Relaxed structures from a DFT study of Mo on Al's site in InAl7N8 (Cm)

They can include metastable forms and reference structures, such as a clean host or a free molecule. Learned potentials proposed many of the starting structures, and made any amorphous part.

A periodic cell (Al27In4MoN32, charge +3), relaxed in r2SCAN:
64
Lattice="-5.0701 6.3149 5.4776 5.0701 6.3149 -5.4776 -5.1002 6.3149 -5.4806" pbc="T T T"
Al 0 10.95 -8.255
N -0.741 9.469 -7.435
Al -2.601 9.383 -7.264
Mo -2.553 12.633 -7.297
N -0.658 12.63 -7.303
N -2.967 6.315 -5.481
Al -0.047 6.315 -5.453
Al -5.122 9.472 -5.453
N -3.172 9.468 -5.451
In 0.003 9.475 -5.484
N 2.105 9.481 -5.473
N -2.99 12.63 -5.497
Al -5.122 15.789 -5.453
N -3.172 15.793 -5.451
N 1.911 6.316 -5.448
Al 2.565 7.897 -4.624
N -0.662 7.788 -4.471
Al -2.544 7.877 -4.532
N -5.756 7.997 -4.482
N -5.744 10.928 -4.459
Al -2.537 10.968 -4.47
N -0.685 11.159 -4.468
N -5.743 14.332 -4.459
Al -2.537 14.293 -4.469
N -5.756 17.264 -4.481
Al -5.071 7.996 -2.778
N -3.189 4.724 -2.716
Al -0.113 4.737 -2.728
N 1.911 4.766 -2.696
N -3.19 7.908 -2.716
Al -0.114 7.893 -2.728
N 1.91 7.867 -2.698
Al -5.102 11.046 -2.713
N -3.191 11.032 -2.707
Al -0.025 11.074 -2.715
Al -5.102 14.215 -2.713
N -3.191 14.227 -2.707
N -0.71 6.315 -1.958
N -5.811 9.477 -1.957
N -0.724 12.631 -1.96
Al -2.505 3.159 -1.822
N -0.579 3.161 -1.818
Al -2.618 6.316 -1.828
Al -2.506 9.472 -1.82
N -0.579 9.469 -1.818
Al -7.672 9.562 -1.788
Al -7.584 12.631 -1.833
N -5.668 12.631 -1.822
Al -2.603 12.629 -1.832
N -3.15 6.315 0.028
In -0.106 6.316 0.023
In -5.067 9.472 -0.006
N -2.964 9.464 0.006
In -10.134 12.63 -0.03
Al -5.059 6.315 0.133
Al -2.505 11.049 0.854
Al -7.613 11.068 0.946
Al -2.532 4.725 0.963
N -5.755 7.786 1.009
Al -2.531 7.905 0.963
N -5.732 11.158 1.007
N -3.181 4.758 2.756
Al -5.095 7.872 2.762
N -3.181 7.874 2.756

A periodic cell (Al27In4MoN32, charge +1, atomic moments summing to 1.8 μB), relaxed in r2SCAN:
64
Lattice="-5.0701 6.3149 5.4776 5.0701 6.3149 -5.4776 -5.1002 6.3149 -5.4806" pbc="T T T"
Al -0.008 11.009 -8.216
N -0.739 9.476 -7.439
Al -2.617 9.415 -7.295
Mo -2.573 12.63 -7.333
N -0.519 12.63 -7.279
Al -2.617 15.846 -7.295
N -2.982 6.316 -5.478
N -3.172 9.473 -5.453
In -0.004 9.478 -5.486
N 2.102 9.491 -5.483
N -3.172 15.788 -5.453
Al -0.041 6.316 -5.445
N 1.918 6.316 -5.445
Al -5.123 9.474 -5.443
N -3 12.631 -5.382
Al -5.124 15.787 -5.443
Al 2.546 7.918 -4.58
N -0.678 7.788 -4.481
Al -2.552 7.887 -4.535
N -5.755 8.001 -4.467
N -5.757 10.932 -4.46
Al -2.539 11.013 -4.484
N -0.67 11.158 -4.459
Al -2.539 14.248 -4.483
N -5.757 14.328 -4.46
N -5.755 17.26 -4.468
N 1.856 4.66 -2.77
N 1.855 7.971 -2.769
N -3.172 4.72 -2.721
Al -0.075 4.724 -2.739
Al -5.078 7.937 -2.738
N -3.172 7.911 -2.72
Al -0.076 7.907 -2.739
Al -5.107 11.036 -2.718
N -3.195 11.03 -2.7
Al -0.022 11.075 -2.716
Al -5.107 14.224 -2.718
N -3.195 14.231 -2.7
N -0.685 6.315 -1.963
N -5.81 9.47 -1.961
N -0.729 12.631 -1.958
Al -2.506 3.16 -1.825
N -0.59 3.15 -1.811
Al -2.599 6.315 -1.826
Al -2.507 9.471 -1.825
N -0.59 9.481 -1.811
Al -7.586 12.63 -1.828
N -5.667 12.63 -1.817
Al -2.612 12.63 -1.826
N -3.14 6.316 0.029
In -0.034 6.315 0.024
In -5.074 9.467 -0.009
N -2.968 9.454 -0.006
Al -5.079 6.315 0.076
Al -2.524 11.028 0.897
Al -7.621 11.059 0.943
Al -2.535 4.737 0.958
N -5.739 7.788 1.018
Al -2.535 7.894 0.958
N -5.747 11.158 0.997
N -3.179 4.77 2.761
Al -5.092 7.872 2.762
N -3.178 7.861 2.761
In -5.056 6.316 5.463

A periodic cell (Al27In4MoN32, charge -1), relaxed in r2SCAN:
64
Lattice="-5.0701 6.3149 5.4776 5.0701 6.3149 -5.4776 -5.1002 6.3149 -5.4806" pbc="T T T"
Al -0.072 11.059 -8.177
N -0.734 9.465 -7.442
Al -2.612 9.431 -7.318
Mo -2.924 12.63 -7.348
Al -2.612 15.83 -7.319
N -0.597 12.63 -7.245
In -5.094 6.316 -5.482
N -2.992 6.315 -5.477
N -3.159 9.483 -5.455
In 0.017 9.464 -5.491
N 2.119 9.51 -5.495
In -4.975 12.629 -5.519
N -3.16 15.778 -5.456
Al -0.036 6.315 -5.432
N 1.927 6.316 -5.449
Al -5.112 9.498 -5.441
Al -0.096 12.63 -5.417
Al -5.112 15.763 -5.441
N -2.85 12.631 -5.216
Al 2.566 7.935 -4.573
N -0.699 7.789 -4.492
Al -2.566 7.89 -4.532
N -5.736 8.014 -4.471
N -5.746 10.967 -4.474
Al -2.497 11.015 -4.457
Al -2.496 14.246 -4.457
N -5.746 14.294 -4.475
N -5.736 17.246 -4.472
N -0.623 11.119 -4.428
N 1.813 4.539 -2.875
N 1.813 8.092 -2.874
N -3.201 4.723 -2.724
Al -0.053 4.711 -2.743
Al -5.143 7.887 -2.699
N -3.201 7.909 -2.724
Al -0.054 7.92 -2.743
Al -5.098 11.038 -2.734
N -3.187 11.014 -2.675
Al 0.004 11.065 -2.7
Al -5.098 14.223 -2.734
N -3.187 14.247 -2.675
N -0.723 6.316 -2.022
N -5.805 9.481 -1.964
N -0.719 12.63 -1.957
N -0.598 3.145 -1.799
Al -2.507 3.179 -1.825
Al -2.615 6.316 -1.824
Al -2.507 9.453 -1.825
N -0.598 9.486 -1.799
Al -7.569 12.63 -1.817
N -5.652 12.631 -1.812
Al -2.609 12.63 -1.828
N -3.168 6.315 0.025
N -2.952 9.435 -0.018
In -5.053 9.482 -0.013
Al -2.525 4.762 0.949
Al -2.525 7.869 0.949
Al -2.505 11.011 0.904
Al -7.636 11.056 0.946
N -5.693 7.827 1.05
N -5.769 11.157 0.986
N -3.158 4.788 2.772
N -3.157 7.844 2.772
Al -5.066 7.881 2.778

A periodic cell (Al27In4MoN32, charge -1, atomic moments summing to 1.6 μB), relaxed in r2SCAN:
64
Lattice="-5.0701 6.3149 5.4776 5.0701 6.3149 -5.4776 -5.1002 6.3149 -5.4806" pbc="T T T"
Al -0.037 11.043 -8.198
Mo -2.615 12.63 -7.564
N -0.745 9.472 -7.442
Al -2.628 9.417 -7.293
Al -2.628 15.844 -7.293
N -0.476 12.63 -7.231
N -3.001 6.316 -5.474
Al -0.051 6.315 -5.453
In 5.061 6.316 -5.478
In 0.026 9.462 -5.49
N 2.127 9.475 -5.465
In -4.955 12.63 -5.544
Al -5.12 9.493 -5.444
N -3.169 9.478 -5.448
Al -0.054 12.63 -5.387
Al -5.12 15.768 -5.444
N -3.168 15.783 -5.448
N -2.88 12.63 -5.258
N -0.707 7.786 -4.494
Al -2.576 7.893 -4.528
Al 2.559 7.852 -4.514
N -5.723 8.024 -4.476
N -5.739 10.972 -4.488
Al -2.513 11.03 -4.474
Al -2.513 14.23 -4.474
N -5.738 14.288 -4.488
N -5.723 17.236 -4.476
N -0.635 11.124 -4.436
N 1.771 4.54 -2.807
N 1.771 8.091 -2.807
N -3.184 4.711 -2.711
Al -0.101 4.718 -2.743
Al -5.108 7.903 -2.72
N -3.184 7.92 -2.711
Al -0.101 7.913 -2.743
Al -5.106 11.037 -2.74
N -3.197 11.011 -2.688
Al -0.008 11.066 -2.706
Al -5.106 14.224 -2.74
N -3.197 14.25 -2.688
N -0.749 6.315 -1.987
N -5.815 9.474 -1.965
N -0.73 12.63 -1.961
N -0.605 3.142 -1.802
Al -2.512 3.156 -1.805
Al -2.637 6.316 -1.807
Al -2.512 9.476 -1.805
N -0.605 9.489 -1.802
Al -7.582 12.63 -1.818
N -5.673 12.63 -1.826
Al -2.625 12.63 -1.846
N -3.156 6.316 0.047
In -5.043 9.485 -0.012
N -2.942 9.472 0.013
N -3.188 12.631 -0.025
Al -7.645 11.053 0.949
Al -2.518 4.746 0.954
N -5.705 7.822 1.041
Al -2.518 7.886 0.954
Al -2.511 11.094 0.964
N -5.777 11.16 0.984
N -3.167 4.786 2.773
N -3.167 7.845 2.773
Al -5.078 7.88 2.772

A periodic cell (Al27In4MoN32, charge -3), relaxed in r2SCAN:
64
Lattice="-5.0701 6.3149 5.4776 5.0701 6.3149 -5.4776 -5.1002 6.3149 -5.4806" pbc="T T T"
Al -0.068 10.992 -8.219
N -0.724 9.434 -7.419
Al -2.601 9.442 -7.317
Mo -3.059 12.631 -7.314
N -0.204 12.63 -7.318
Al -2.601 15.819 -7.317
In -5.074 6.314 -5.469
N -2.969 6.315 -5.452
N 1.956 6.315 -5.455
In 0.038 9.438 -5.464
Al -5.094 9.55 -5.456
N -3.138 9.48 -5.459
N 2.138 9.518 -5.505
Al -5.094 15.712 -5.457
N -3.138 15.781 -5.46
Al -0.007 6.315 -5.402
N -2.533 12.631 -5.387
Al -0.275 12.63 -5.405
Al 2.579 7.948 -4.57
N -0.665 7.769 -4.46
Al -2.529 7.895 -4.494
N -5.73 8.042 -4.511
N -5.754 11.002 -4.46
Al -2.499 11.03 -4.491
Al -2.499 14.231 -4.491
N -5.754 14.26 -4.46
N -5.73 17.218 -4.511
N -0.626 11.069 -4.391
N 1.881 4.527 -2.875
N 1.881 8.104 -2.876
N -3.268 4.597 -2.779
N -3.267 8.034 -2.779
Al -5.138 7.954 -2.742
N -3.172 11.043 -2.694
Al 0.02 11.027 -2.681
Al -5.085 11.059 -2.734
Al -5.085 14.202 -2.735
N -3.172 14.218 -2.694
Al -0.029 4.922 -2.645
Al -0.028 7.709 -2.645
N -1.223 6.315 -2.033
N -0.689 12.631 -1.959
N -5.794 9.512 -1.942
Al -2.479 3.184 -1.844
N -0.577 3.18 -1.793
Al -3.036 6.315 -1.817
Al -2.479 9.447 -1.844
N -0.577 9.451 -1.793
Al -7.56 12.63 -1.798
N -5.641 12.63 -1.786
Al -2.578 12.63 -1.834
In -0.007 6.316 -0.242
N -2.932 9.428 -0.027
In -5.032 9.508 0.014
N -3.278 6.316 0.13
Al -2.491 10.997 0.907
Al -2.546 4.784 0.959
Al -2.546 7.848 0.959
Al -7.6 11.051 0.984
N -5.735 11.177 1.018
N -5.696 7.877 1.086
N -3.145 4.786 2.803
N -3.145 7.845 2.803
Al -5.05 7.919 2.796

A periodic cell (Al27In4MoN32, charge -3, atomic moments summing to 3.2 μB), relaxed in r2SCAN:
64
Lattice="-5.0701 6.3149 5.4776 5.0701 6.3149 -5.4776 -5.1002 6.3149 -5.4806" pbc="T T T"
Al -0.06 11.018 -8.195
N -0.723 9.426 -7.463
Al -2.617 9.48 -7.301
N -0.321 12.631 -7.258
Al -2.63 15.778 -7.294
Mo -2.712 12.347 -7.242
In -5.101 6.322 -5.463
N -2.993 6.302 -5.457
In 0.015 9.472 -5.508
N 2.115 9.494 -5.46
Al -0.026 6.306 -5.433
N -3.171 9.424 -5.423
Al -5.115 9.508 -5.433
Al -0.102 12.644 -5.384
Al -5.106 15.735 -5.448
N -3.158 15.794 -5.432
N -2.792 12.703 -5.103
N -0.676 7.79 -4.513
Al -2.547 7.872 -4.514
Al 2.519 7.894 -4.499
N -5.771 8.015 -4.462
Al -2.51 11.026 -4.507
N -5.705 14.23 -4.51
N -5.73 17.225 -4.492
N -5.759 10.96 -4.442
N -0.622 11.112 -4.421
Al -2.483 14.294 -4.418
N 1.767 4.387 -3.015
N -3.239 7.964 -2.756
N 1.79 8.063 -2.811
Al -5.083 14.19 -2.755
N -3.221 4.662 -2.73
Al -0.028 4.814 -2.652
Al -5.132 7.919 -2.709
Al -0.067 7.856 -2.732
Al -5.094 11.028 -2.722
N -3.181 11.012 -2.68
Al 0.013 11.053 -2.695
N -3.18 14.257 -2.639
N -1.004 6.371 -2.097
N -0.701 12.633 -1.954
Al -2.492 9.444 -1.854
N -5.811 9.479 -1.931
N -0.603 3.146 -1.78
Al -2.498 3.178 -1.791
Al -2.815 6.325 -1.826
N -0.587 9.479 -1.807
Al -7.567 12.618 -1.8
N -5.65 12.616 -1.805
Al -2.596 12.629 -1.846
In 0.131 6.215 -0.194
N -2.914 9.401 -0.055
In -5.011 9.511 0.018
N -3.145 12.618 0.001
N -3.187 6.302 0.086
Al -2.504 11 0.878
Al -2.529 4.752 0.978
Al -2.496 7.85 0.956
Al -7.617 11.053 0.975
N -5.756 11.172 1.013
N -5.668 7.861 1.072
N -3.155 4.772 2.805
N -3.129 7.829 2.795
Al -5.035 7.904 2.795

A periodic cell (Al27In4MoN32, charge -2, atomic moments summing to 0.8 μB), relaxed in r2SCAN:
64
Lattice="-5.0701 6.3149 5.4776 5.0701 6.3149 -5.4776 -5.1002 6.3149 -5.4806" pbc="T T T"
Al -0.044 11.011 -8.212
N -0.737 9.453 -7.44
Al -2.614 9.454 -7.32
N -0.212 12.63 -7.305
Al -2.614 15.807 -7.32
Mo -2.969 12.63 -7.212
In -5.083 6.316 -5.466
N -2.977 6.316 -5.458
N 1.94 6.316 -5.458
N -3.145 9.484 -5.459
In 0.029 9.454 -5.489
N 2.129 9.505 -5.492
N -3.146 15.777 -5.459
Al -0.022 6.315 -5.427
Al -5.103 9.528 -5.443
Al -0.174 12.63 -5.41
Al -5.103 15.733 -5.443
N -2.592 12.63 -5.314
Al 2.561 7.93 -4.562
N -0.664 7.783 -4.48
Al -2.531 7.896 -4.514
N -5.743 8.029 -4.491
N -5.756 10.988 -4.467
Al -2.489 11.007 -4.466
N -5.756 14.273 -4.467
Al -2.489 14.253 -4.466
N -5.743 17.231 -4.491
N -0.615 11.088 -4.405
N 1.832 4.584 -2.854
N 1.832 8.047 -2.854
N -3.229 4.615 -2.771
N -3.229 8.016 -2.771
Al -0.074 4.817 -2.672
Al -0.074 7.814 -2.672
Al -5.115 7.935 -2.734
N -3.181 11.037 -2.688
Al 0.017 11.046 -2.687
Al -5.097 11.052 -2.739
Al -5.097 14.208 -2.739
N -3.181 14.224 -2.688
N -1.096 6.315 -2.102
N -5.807 9.493 -1.962
N -0.7 12.63 -1.954
Al -2.492 3.169 -1.831
N -0.586 3.16 -1.791
Al -2.939 6.315 -1.843
Al -2.492 9.462 -1.831
N -0.586 9.471 -1.79
Al -7.567 12.631 -1.805
N -5.651 12.63 -1.801
Al -2.59 12.63 -1.831
In -0.029 6.315 -0.211
N -2.942 9.441 -0.015
In -5.041 9.491 -0.012
N -3.215 6.315 0.097
Al -2.509 11.016 0.915
Al -2.539 4.772 0.959
Al -2.539 7.86 0.959
Al -7.601 11.05 0.964
N -5.734 11.163 0.997
N -5.685 7.858 1.073
N -3.151 4.778 2.796
Al -5.053 7.9 2.791
N -3.151 7.853 2.796

A periodic cell (Al27In4MoN32, charge -2, atomic moments summing to 2.5 μB), relaxed in r2SCAN:
64
Lattice="-5.0701 6.3149 5.4776 5.0701 6.3149 -5.4776 -5.1002 6.3149 -5.4806" pbc="T T T"
Al -0.053 11.03 -8.207
N -0.749 9.463 -7.454
Al -2.633 9.478 -7.322
N -0.381 12.63 -7.298
Al -2.634 15.783 -7.322
Mo -2.763 12.63 -7.131
N -3.003 6.315 -5.469
N 1.925 6.316 -5.478
In 5.06 6.316 -5.469
In 0.04 9.436 -5.515
N -3.164 9.477 -5.451
N 2.135 9.499 -5.495
N -3.164 15.784 -5.451
Al -0.032 6.316 -5.447
Al -5.123 9.528 -5.436
Al -0.259 12.63 -5.374
Al -5.123 15.732 -5.436
N -2.38 12.63 -5.208
Al 2.538 7.913 -4.553
N -0.692 7.778 -4.509
Al -2.557 7.888 -4.527
N -5.757 8.028 -4.484
N -5.769 11 -4.481
N -5.769 14.26 -4.481
N -5.757 17.233 -4.484
Al -2.46 10.984 -4.449
N -0.576 11.03 -4.385
Al -2.46 14.276 -4.449
N 1.793 4.602 -2.863
N 1.793 8.029 -2.863
N -3.225 4.66 -2.751
N -3.225 7.971 -2.751
Al -5.112 11.047 -2.751
Al -5.112 14.213 -2.751
Al -0.087 4.787 -2.727
Al -0.087 7.844 -2.727
Al -5.123 7.916 -2.73
N -3.193 11.02 -2.689
Al 0.027 11.037 -2.676
N -3.193 14.241 -2.689
N -0.987 6.315 -2.096
N -5.819 9.483 -1.976
N -0.708 12.63 -1.967
Al -2.499 3.175 -1.826
N -0.592 3.17 -1.789
Al -2.813 6.316 -1.829
Al -2.499 9.456 -1.826
N -0.592 9.461 -1.789
Al -7.572 12.631 -1.809
N -5.657 12.63 -1.814
Al -2.602 12.63 -1.85
In 0.07 6.315 -0.183
N -2.935 9.447 -0.017
In -5.03 9.509 -0.037
N -3.233 6.315 0.067
Al -2.532 11.033 0.924
Al -2.556 4.775 0.951
Al -2.556 7.856 0.951
Al -7.627 11.058 0.951
N -5.762 11.168 0.969
N -5.646 7.915 1.092
N -3.146 4.774 2.799
Al -5.043 7.909 2.801
N -3.146 7.857 2.798

A periodic cell (Al27In4MoN32, charge -2, atomic moments summing to 3.9 μB), relaxed in r2SCAN:
64
Lattice="-5.0701 6.3149 5.4776 5.0701 6.3149 -5.4776 -5.1002 6.3149 -5.4806" pbc="T T T"
Al -0.035 11.033 -8.197
N -0.733 9.463 -7.45
Al -2.627 9.499 -7.313
N -0.319 12.631 -7.261
Al -2.628 15.763 -7.314
Mo -2.635 12.618 -7.192
N -3.004 6.316 -5.477
Al -0.036 6.316 -5.455
N 1.913 6.315 -5.477
In 5.059 6.316 -5.475
In 0.015 9.473 -5.497
N 2.119 9.516 -5.498
Al -5.124 9.49 -5.443
N -3.18 9.463 -5.445
Al -0.029 12.631 -5.404
Al -5.123 15.77 -5.443
N -3.18 15.798 -5.445
N -2.975 12.634 -5.057
Al 2.531 7.918 -4.558
N -0.7 7.786 -4.514
Al -2.563 7.89 -4.542
N -5.757 8.013 -4.472
N -5.743 10.965 -4.478
Al -2.521 11.005 -4.466
N -5.742 14.296 -4.478
Al -2.52 14.259 -4.462
N -5.756 17.247 -4.473
N -0.635 11.133 -4.435
N 1.768 4.513 -2.915
N 1.77 8.113 -2.908
Al -0.059 4.752 -2.753
Al -0.058 7.88 -2.753
N -3.187 4.693 -2.747
Al -5.105 7.913 -2.72
N -3.187 7.939 -2.748
Al -5.094 11.038 -2.737
N -3.187 11.001 -2.66
Al 0.008 11.057 -2.703
Al -5.094 14.223 -2.737
N -3.187 14.262 -2.658
N -0.846 6.316 -2.033
N -5.804 9.482 -1.972
N -0.714 12.631 -1.962
Al -2.498 3.181 -1.824
N -0.596 3.154 -1.803
Al -2.717 6.316 -1.831
Al -2.498 9.451 -1.826
N -0.595 9.477 -1.804
Al -7.579 12.631 -1.819
N -5.659 12.63 -1.826
Al -2.608 12.631 -1.847
In 0.07 6.315 -0.1
N -2.951 9.429 -0.024
In -5.055 9.473 -0.019
N -3.141 6.316 0.065
Al -2.538 11.027 0.916
Al -7.634 11.057 0.936
Al -2.518 4.749 0.969
N -5.704 7.814 1.043
Al -2.518 7.883 0.969
N -5.771 11.161 0.964
N -3.155 4.778 2.786
Al -5.062 7.89 2.775
N -3.154 7.854 2.786

A periodic cell (Al27In4MoN32, atomic moments summing to 2.5 μB), relaxed in r2SCAN:
64
Lattice="-5.0701 6.3149 5.4776 5.0701 6.3149 -5.4776 -5.1002 6.3149 -5.4806" pbc="T T T"
Al -0.011 11.022 -8.208
N -0.745 9.48 -7.439
Mo -2.531 12.63 -7.389
Al -2.632 9.435 -7.307
Al -2.632 15.826 -7.307
N -0.453 12.63 -7.242
N -3 6.316 -5.479
Al -0.047 6.315 -5.452
N 1.901 6.316 -5.47
N -3.173 9.481 -5.454
In 0.006 9.472 -5.487
N 2.112 9.486 -5.48
In -5.078 12.63 -5.477
N -3.173 15.78 -5.453
Al -5.122 9.482 -5.445
Al -5.123 15.779 -5.445
N -2.964 12.63 -5.311
Al 2.542 7.892 -4.55
N -0.699 7.785 -4.494
Al -2.565 7.891 -4.541
N -5.746 8.012 -4.468
N -5.75 10.944 -4.466
Al -2.533 11.026 -4.474
Al -2.533 14.235 -4.474
N -5.75 14.317 -4.466
N -5.746 17.249 -4.468
N -0.656 11.149 -4.448
N 1.804 4.609 -2.819
Al -0.078 4.725 -2.753
Al -0.078 7.906 -2.753
N 1.804 8.022 -2.819
N -3.17 4.717 -2.722
Al -5.082 7.923 -2.73
N -3.17 7.915 -2.722
Al -5.11 11.032 -2.722
N -3.198 11.018 -2.687
Al -0.017 11.07 -2.709
Al -5.11 14.229 -2.722
N -3.198 14.243 -2.687
N -0.7 6.316 -1.965
N -5.815 9.465 -1.962
N -0.732 12.63 -1.959
N -0.595 3.148 -1.81
Al -2.506 3.162 -1.818
Al -2.609 6.316 -1.82
Al -2.506 9.469 -1.818
N -0.595 9.483 -1.809
Al -7.589 12.63 -1.823
N -5.672 12.63 -1.823
Al -2.62 12.63 -1.833
N -3.131 6.316 0.042
In -5.064 9.474 -0.009
N -2.958 9.46 -0.002
In -0.006 12.63 -0.004
Al -5.07 6.316 0.091
Al -7.635 11.055 0.937
Al -2.528 11.054 0.927
Al -2.526 4.736 0.959
N -5.726 7.797 1.029
Al -2.526 7.895 0.959
N -5.769 11.161 0.983
N -3.176 4.777 2.765
Al -5.087 7.875 2.768
N -3.176 7.855 2.765

A periodic cell (Al27In4MoN32, charge +2, atomic moments summing to 0.9 μB), relaxed in r2SCAN:
64
Lattice="-5.0701 6.3149 5.4776 5.0701 6.3149 -5.4776 -5.1002 6.3149 -5.4806" pbc="T T T"
Al -0.009 10.982 -8.227
N -0.745 9.471 -7.439
Al -2.615 9.41 -7.286
Mo -2.56 12.63 -7.299
N -0.593 12.63 -7.28
Al -2.615 15.851 -7.286
N -2.974 6.316 -5.481
N 1.916 6.316 -5.454
N -3.172 9.472 -5.455
In 0 9.474 -5.486
N 2.106 9.483 -5.475
N -3.172 15.789 -5.455
Al -0.042 6.316 -5.448
Al -5.122 9.47 -5.447
N -2.966 12.63 -5.437
Al -5.122 15.791 -5.447
Al 2.556 7.902 -4.597
N -0.672 7.788 -4.475
Al -2.55 7.881 -4.534
N -5.753 7.997 -4.471
N -5.745 10.934 -4.464
Al -2.537 10.985 -4.475
N -0.676 11.159 -4.463
N -5.745 14.327 -4.464
Al -2.537 14.275 -4.475
N -5.753 17.263 -4.471
N -3.183 4.723 -2.717
Al -0.093 4.732 -2.732
N 1.873 4.731 -2.748
N -3.183 7.908 -2.717
Al -0.093 7.899 -2.732
N 1.873 7.9 -2.748
Al -5.079 7.964 -2.749
Al -5.105 11.042 -2.716
N -3.193 11.029 -2.704
Al -0.024 11.073 -2.715
Al -5.105 14.219 -2.716
N -3.193 14.232 -2.704
N -0.7 6.315 -1.958
N -5.815 9.475 -1.961
N -0.725 12.63 -1.961
Al -2.506 3.161 -1.821
N -0.586 3.155 -1.814
Al -2.608 6.315 -1.826
Al -2.507 9.47 -1.821
N -0.586 9.476 -1.814
Al -7.585 12.63 -1.832
N -5.668 12.63 -1.819
Al -2.608 12.631 -1.832
N -3.145 6.316 0.03
In -0.063 6.315 0.019
In -5.071 9.472 -0.009
N -2.964 9.463 0.002
In -10.146 12.631 -0.023
Al -5.065 6.315 0.105
Al -2.514 11.044 0.881
Al -7.62 11.064 0.944
Al -2.531 4.731 0.959
N -5.746 7.787 1.014
Al -2.531 7.901 0.959
N -5.742 11.158 1.003
N -3.179 4.76 2.756
Al -5.094 7.873 2.762
N -3.179 7.871 2.756

A periodic cell (Al27In4MoN32, charge +3), relaxed in r2SCAN:
64
Lattice="-5.0701 6.3149 5.4776 5.0701 6.3149 -5.4776 -5.1002 6.3149 -5.4806" pbc="T T T"
Al -0.036 11.036 -8.199
Al -2.605 9.477 -7.393
N -0.734 9.466 -7.432
Al -2.521 12.623 -7.3
N -0.593 12.628 -7.292
Al -2.622 15.794 -7.298
N -2.99 6.332 -5.456
N -3.158 9.462 -5.45
In 0.054 9.541 -5.527
N 2.131 9.463 -5.462
In -5.088 12.636 -5.48
N -2.982 12.631 -5.478
N -3.173 15.79 -5.454
N 1.92 6.32 -5.449
Al -0.038 12.643 -5.436
Al -5.118 15.776 -5.428
N -0.746 7.799 -4.467
Mo -2.599 7.9 -4.521
Al 2.543 7.89 -4.513
N -5.719 7.994 -4.468
N -5.754 10.948 -4.467
Al -2.521 11.132 -4.483
N -0.662 11.151 -4.463
Al -2.548 14.208 -4.526
N -5.76 14.315 -4.465
N -5.756 17.244 -4.457
N -3.191 4.71 -2.705
Al -0.017 4.76 -2.722
N 1.893 4.759 -2.711
Al -5.197 7.904 -2.697
N -3.181 7.905 -2.719
N 1.895 7.879 -2.718
Al -5.106 11.027 -2.726
N -3.19 11.036 -2.712
Al -0.005 11.07 -2.723
Al -5.097 14.225 -2.735
N -3.191 14.226 -2.719
Al 0.009 7.888 -2.637
N -0.726 6.324 -1.965
N -5.803 9.475 -1.956
N -0.719 12.629 -1.978
Al -7.571 12.628 -1.913
Al -2.501 3.136 -1.834
N -0.578 3.162 -1.82
Al -2.588 6.236 -1.766
N -0.582 9.48 -1.811
Al -2.474 9.557 -1.767
N -5.674 12.632 -1.811
Al -2.614 12.648 -1.839
Al -0.135 3.173 0.02
N -3.159 6.312 0.036
In -5.083 9.468 0.002
N -2.975 9.474 0.017
Al -5.062 12.566 -0.014
In -0.102 12.594 -0.027
Al -2.532 7.893 0.946
Al -2.532 4.741 0.968
N -5.745 7.787 1.013
Al -7.61 10.97 0.997
Al -2.543 11.045 0.967
N -5.753 11.182 1.01
Al -5.09 7.88 2.745
N -3.169 4.754 2.773
N -3.174 7.875 2.766

A periodic cell (Al27In4MoN32, charge +1, atomic moments summing to 1.8 μB), relaxed in r2SCAN:
64
Lattice="-5.0701 6.3149 5.4776 5.0701 6.3149 -5.4776 -5.1002 6.3149 -5.4806" pbc="T T T"
Al -0.031 11.036 -8.201
Al -2.608 9.495 -7.367
N -0.727 9.472 -7.437
Al -2.524 12.631 -7.303
N -0.605 12.62 -7.287
Al -2.636 15.792 -7.3
N 1.923 6.321 -5.452
In 0.017 9.473 -5.49
N 2.129 9.465 -5.469
N -3.215 9.595 -5.519
In -5.087 12.637 -5.477
N -2.982 12.654 -5.477
Al -0.037 12.629 -5.436
Al -5.121 15.778 -5.433
N -3.176 15.778 -5.449
N -0.661 7.765 -4.47
Mo -2.693 7.94 -4.517
Al 2.567 7.889 -4.525
N -5.677 8 -4.469
N -5.768 10.954 -4.462
Al -2.534 11.118 -4.511
N -0.666 11.151 -4.47
Al -2.545 14.214 -4.521
N -5.762 14.316 -4.463
N -5.758 17.249 -4.46
N -3.185 4.722 -2.711
Al -0.015 4.756 -2.726
N 1.896 4.771 -2.724
Al -5.155 7.908 -2.675
Al -0.009 7.872 -2.7
N 1.907 7.878 -2.724
Al -5.105 11.029 -2.725
N -3.186 11.028 -2.714
Al -0.02 11.066 -2.727
Al -5.1 14.224 -2.729
N -3.19 14.231 -2.717
N -3.222 7.913 -2.579
N -0.717 6.312 -1.952
N -5.821 9.48 -1.953
N -0.731 12.629 -1.976
Al -7.571 12.612 -1.875
Al -2.506 3.151 -1.833
N -0.591 3.16 -1.828
Al -2.591 6.276 -1.771
Al -2.485 9.511 -1.772
N -0.579 9.473 -1.811
N -5.661 12.627 -1.825
Al -2.619 12.639 -1.832
Al -0.086 3.197 0.011
In -5.072 9.461 -0.006
N -2.966 9.477 0.033
N -8.053 12.542 -0.042
Al -5.1 12.599 0.018
In -0.02 12.588 -0.033
N -3.16 6.306 0.05
Al -2.542 4.732 0.966
N -5.739 7.78 1.012
Al -2.535 7.892 0.961
Al -7.598 10.999 0.967
N -5.732 11.149 1.012
Al -2.537 11.058 0.956
N -3.183 4.748 2.762
Al -5.092 7.877 2.751
N -3.173 7.876 2.775
